Relaxed structures: Ag3Sn with Pd on 9 of 18 Ag sites

The cell and atoms relaxed within their starting symmetry. The learned potential PET-MAD chose the sites of any additives.

The crystal (Ag9Pd9Sn6), relaxed in r2SCAN:
24
Lattice="6.5006 0.1371 -0.2314 3.1291 7.2846 0.274 0.2567 2.1433 8.9289" pbc="T T T"
Sn 5.617 3.198 0.773
Ag 2.396 3.205 0.865
Pd 4.01 0.875 1.387
Ag 0.935 0.798 1.571
Ag 5.713 5.841 2.23
Sn 2.33 5.829 2.607
Pd 4.105 3.731 3.045
Pd 7.341 3.675 2.962
Ag 5.733 1.494 3.531
Sn 2.618 1.55 3.779
Pd 4.204 6.55 4.506
Pd 7.232 6.57 4.491
Sn 5.771 4.377 5.202
Ag 2.553 4.333 5.319
Pd 4.301 2.163 5.891
Pd 0.908 2.109 5.952
Sn 9.062 7.226 6.428
Ag 5.757 7.293 6.773
Pd 7.448 5.177 7.336
Pd 4.254 5.081 7.466
Sn 2.678 2.868 7.999
Ag 5.953 2.884 8.046
Ag 7.579 7.808 8.844
Ag 4.138 7.72 9.034
